Crystal record: MgLi2PbS4 (I-42m)

This crystal was built from MgCu2SnS4 (I-42m; itself a constructed crystal) by replacing Cu by Li, then replacing Sn by Pb.

Structure relaxed by PBEsol in the program VASP. Relaxed separately: the hybrid HSE06 (VASP) and the machine-learned potential MACE-MPA-0.

Computing times, on virtual CPUs of a shared Intel Xeon server
Method | k-points | One run
PBEsol (VASP) | 6×6×6 | not given
r2SCAN (GPAW) | 6×6×6 | 2.1 min on 6 CPUs
r2SCAN-L (VASP) | 6×6×6 | not given
DD-r2SCANH (VASP) | 4×4×4 | not given
HSE06 (VASP) | 3×3×3 | not given
MACE-MPA-0 | n/a | under 1 s on 1 CPU
One run is the wall time to compute the 8-atom cell from scratch, at fixed geometry with those k-points, plus any analysis of its bands, orbitals and charges, which differs between methods. One run of DD-r2SCANH (VASP) leaves out the run for its permittivity. Semilocal runs correct the energies, forces and stresses of HSE06 (VASP) for a coarse k-mesh, and a single run's time leaves them out.

Spin-orbit coupling is left out of the properties listed below, though the crystal holds Pb. The formation energy's elemental references include the S8 molecule. The HSE06 k-mesh is coarse, which can put its gap about 0.05 eV off.

Property | PBEsol | HSE06 | MACE-MPA-0
Band gap (eV) | 1.24 | 2.35 | n/a
Formation energy (eV/atom) | −0.900 | −0.989 | −0.886
Volume per atom (Å³) | 22.33 | 22.63 | 23.31
Bulk modulus (GPa) | 39 | n/a | 37
Harmonic-mean electron mass (m_e) | 0.298 | 0.366 | n/a
Harmonic-mean hole mass (m_e) | 0.61 | 0.70 | n/a

In PBEsol the gap is direct; the valence edge is mainly S p; the conduction edge is mainly S p and Pb s.

At 0 K, PBEsol finds no imaginary vibration at the zone centre.

The crystal is tetragonal (I-42m). Its primitive cell in JSON:
{"lattice_angstrom": [[-2.8081, 2.8081, 5.6636], [2.8081, -2.8081, 5.6636], [2.8081, 2.8081, -5.6636]], "species": ["Mg", "S", "S", "S", "S", "Li", "Li", "Pb"], "fractional": [[0.0, 0.0, 0.0], [0.1149, 0.6228, 0.0], [0.3772, 0.3772, 0.4921], [0.6228, 0.1149, 0.0], [0.8851, 0.8851, 0.5079], [0.25, 0.75, 0.5], [0.75, 0.25, 0.5], [0.5, 0.5, 0.0]]}

Li has 4 S at 2.40 Å; Mg has 4 S at 2.45 Å; Pb has 4 S at 2.50 Å.